Relaxed structures: Sc2PBi

Films of Sc2PBi with (11-20) faces were cut to different thicknesses. Each has the bulk's composition, and bare surfaces. Indices refer to the conventional cell of the ordered crystal (P63/mmc). The in-plane lattice was held at the bulk's, and all atoms relaxed.

The (11-20) surface of Sc2PBi (P63/mmc), 3.8 Å film, relaxed in r2SCAN:
16
Lattice="13.5702 0 0 0 6.7978 0 0 0 14.8885" pbc="T T F"
Bi 10.178 0.412 5.856
Bi 3.393 6.386 5.856
P 0 3.399 6.558
P 6.785 3.399 6.558
Sc 1.641 1.545 7.154
Sc 5.144 1.545 7.154
Sc 8.426 5.252 7.154
Sc 11.93 5.252 7.154
Sc 8.426 1.853 7.734
Sc 11.93 1.853 7.734
Sc 1.641 4.944 7.734
Sc 5.144 4.944 7.734
P 0 0 8.33
P 6.785 0 8.33
Bi 3.393 2.987 9.032
Bi 10.178 3.81 9.032

The (11-20) surface of Sc2PBi (P63/mmc), 3.8 Å film, relaxed in PBEsol:
16
Lattice="14.037 0 0 0 6.5378 0 0 0 14.8885" pbc="T T F"
Bi 10.528 0.54 5.935
Bi 3.509 5.997 5.935
P 0 3.269 6.63
P 7.019 3.269 6.63
Sc 1.685 1.444 7.05
Sc 5.334 1.444 7.05
Sc 8.703 5.094 7.05
Sc 12.352 5.094 7.05
Sc 8.703 1.825 7.838
Sc 12.352 1.825 7.838
Sc 1.685 4.713 7.838
Sc 5.334 4.713 7.838
P 0 0 8.259
P 7.019 0 8.259
Bi 3.509 2.728 8.954
Bi 10.528 3.809 8.954

The (11-20) surface of Sc2PBi (P63/mmc), 5.7 Å film, relaxed in r2SCAN:
24
Lattice="13.5702 0 0 0 6.7978 0 0 0 16.7769" pbc="T T F"
Bi 10.178 0.765 6.058
Bi 3.393 6.033 6.058
P 0 3.399 6.537
P 6.785 3.399 6.537
Sc 1.412 1.306 6.59
Sc 5.373 1.306 6.59
Sc 8.197 5.491 6.59
Sc 12.158 5.491 6.59
P 0 0 8.388
P 6.785 0 8.388
Sc 8.278 2.173 8.388
Sc 12.077 2.173 8.388
Bi 3.393 2.436 8.388
Bi 10.178 4.362 8.388
Sc 1.493 4.625 8.388
Sc 5.292 4.625 8.388
Sc 1.412 1.306 10.187
Sc 5.373 1.306 10.187
P 0 3.399 10.24
P 6.785 3.399 10.24
Sc 8.197 5.491 10.187
Sc 12.158 5.491 10.187
Bi 10.178 0.765 10.719
Bi 3.393 6.033 10.719

The (11-20) surface of Sc2PBi (P63/mmc), 5.7 Å film, relaxed in PBEsol:
24
Lattice="14.037 0 0 0 6.5378 0 0 0 16.7769" pbc="T T F"
Bi 10.528 0.781 6.383
Bi 3.509 5.757 6.383
P 0 3.269 6.504
P 7.019 3.269 6.504
Sc 1.399 1.208 6.634
Sc 5.62 1.208 6.634
Sc 8.417 5.33 6.634
Sc 12.638 5.33 6.634
P 0 0 8.388
P 7.019 0 8.388
Sc 8.493 2.145 8.388
Sc 12.562 2.145 8.388
Bi 3.509 2.255 8.388
Bi 10.528 4.282 8.388
Sc 1.475 4.393 8.388
Sc 5.544 4.393 8.388
Sc 1.399 1.208 10.143
Sc 5.62 1.208 10.143
Sc 8.417 5.33 10.143
Sc 12.638 5.33 10.143
P 0 3.269 10.273
P 7.019 3.269 10.273
Bi 10.528 0.781 10.394
Bi 3.509 5.757 10.394

The (11-20) surface of Sc2PBi (P63/mmc), 7.6 Å film, relaxed in r2SCAN:
32
Lattice="13.5702 0 0 0 6.7978 0 0 0 18.6654" pbc="T T F"
Bi 10.178 0.84 6.07
Bi 3.393 5.957 6.07
P 0 3.399 6.474
P 6.785 3.399 6.474
Sc 1.442 1.268 6.641
Sc 5.344 1.268 6.641
Sc 8.227 5.53 6.641
Sc 12.129 5.53 6.641
Sc 8.275 2.166 8.19
Sc 12.08 2.166 8.19
Sc 1.49 4.632 8.19
Sc 5.295 4.632 8.19
P 0 0 8.383
P 6.785 0 8.383
Bi 3.393 2.416 8.387
Bi 10.178 4.382 8.387
Bi 10.178 0.983 10.279
P 0 3.399 10.282
P 6.785 3.399 10.282
Bi 3.393 5.815 10.279
Sc 1.49 1.233 10.476
Sc 5.295 1.233 10.476
Sc 8.275 5.565 10.476
Sc 12.08 5.565 10.476
Sc 8.227 2.131 12.025
Sc 12.129 2.131 12.025
Sc 1.442 4.667 12.025
Sc 5.344 4.667 12.025
P 0 0 12.192
P 6.785 0 12.192
Bi 3.393 2.558 12.595
Bi 10.178 4.239 12.595

The (11-20) surface of Sc2PBi (P63/mmc), 7.6 Å film, relaxed in PBEsol:
32
Lattice="14.037 0 0 0 6.5378 0 0 0 18.6654" pbc="T T F"
Bi 10.528 0.798 6.396
Bi 3.509 5.74 6.396
P 0 3.269 6.472
P 7.019 3.269 6.472
Sc 1.41 1.196 6.696
Sc 5.609 1.196 6.696
Sc 8.428 5.341 6.696
Sc 12.627 5.341 6.696
Sc 8.476 2.133 8.268
Sc 12.579 2.133 8.268
Sc 1.458 4.405 8.268
Sc 5.561 4.405 8.268
P 0 0 8.432
P 7.019 0 8.432
Bi 3.509 2.251 8.383
Bi 10.528 4.287 8.383
P 0 3.269 10.234
P 7.019 3.269 10.234
Bi 10.528 1.018 10.282
Bi 3.509 5.52 10.282
Sc 1.458 1.136 10.398
Sc 5.561 1.136 10.398
Sc 8.476 5.402 10.398
Sc 12.579 5.402 10.398
Sc 8.428 2.072 11.97
Sc 12.627 2.072 11.97
Sc 1.41 4.465 11.97
Sc 5.609 4.465 11.97
P 0 0 12.194
P 7.019 0 12.194
Bi 3.509 2.471 12.27
Bi 10.528 4.067 12.27

The (11-20) surface of Sc2PBi (P63/mmc), 9.4 Å film, relaxed in r2SCAN:
40
Lattice="13.5702 0 0 0 6.7978 0 0 0 20.5538" pbc="T T F"
Bi 10.178 0.823 6.041
Bi 3.393 5.975 6.041
P 0 3.399 6.425
P 6.785 3.399 6.425
Sc 1.423 1.281 6.546
Sc 5.363 1.281 6.546
Sc 8.208 5.517 6.546
Sc 12.148 5.517 6.546
Sc 8.261 2.213 8.234
Sc 12.094 2.213 8.234
Sc 1.476 4.585 8.234
Sc 5.309 4.585 8.234
P 0 0 8.312
P 6.785 0 8.312
Bi 3.393 2.357 8.336
Bi 10.178 4.441 8.336
Bi 10.178 1.061 10.277
Sc 1.397 1.17 10.277
Sc 5.388 1.17 10.277
P 0 3.399 10.277
P 6.785 3.399 10.277
Sc 8.183 5.628 10.277
Sc 12.173 5.628 10.277
Bi 3.393 5.737 10.277
P 0 0 12.242
P 6.785 0 12.242
Bi 3.393 2.357 12.218
Bi 10.178 4.441 12.218
Sc 8.261 2.213 12.32
Sc 12.094 2.213 12.32
Sc 1.476 4.585 12.32
Sc 5.309 4.585 12.32
Sc 1.423 1.281 14.008
Sc 5.363 1.281 14.008
Sc 8.208 5.517 14.008
Sc 12.148 5.517 14.008
P 0 3.399 14.129
P 6.785 3.399 14.129
Bi 10.178 0.823 14.513
Bi 3.393 5.975 14.513

The (11-20) surface of Sc2PBi (P63/mmc), 9.4 Å film, relaxed in PBEsol:
40
Lattice="14.037 0 0 0 6.5378 0 0 0 20.5538" pbc="T T F"
P 0 3.269 6.417
P 7.019 3.269 6.417
Bi 10.528 0.753 6.526
Bi 3.509 5.785 6.526
Sc 1.37 1.204 6.679
Sc 5.648 1.204 6.679
Sc 8.389 5.333 6.679
Sc 12.667 5.333 6.679
Sc 8.418 2.18 8.33
Sc 12.637 2.18 8.33
Sc 1.4 4.357 8.33
Sc 5.619 4.357 8.33
P 0 0 8.401
P 7.019 0 8.401
Bi 3.509 2.173 8.38
Bi 10.528 4.365 8.38
Sc 1.388 1.085 10.277
Sc 5.63 1.085 10.277
Bi 10.528 1.245 10.277
P 0 3.269 10.277
P 7.019 3.269 10.277
Bi 3.509 5.293 10.277
Sc 8.407 5.453 10.277
Sc 12.649 5.453 10.277
P 0 0 12.153
P 7.019 0 12.153
Bi 3.509 2.173 12.174
Sc 8.418 2.18 12.224
Sc 12.637 2.18 12.224
Sc 1.4 4.357 12.224
Sc 5.619 4.357 12.224
Bi 10.528 4.365 12.174
Sc 1.37 1.204 13.875
Sc 5.648 1.204 13.875
Sc 8.389 5.333 13.875
Sc 12.667 5.333 13.875
Bi 10.528 0.753 14.027
Bi 3.509 5.785 14.027
P 0 3.269 14.137
P 7.019 3.269 14.137
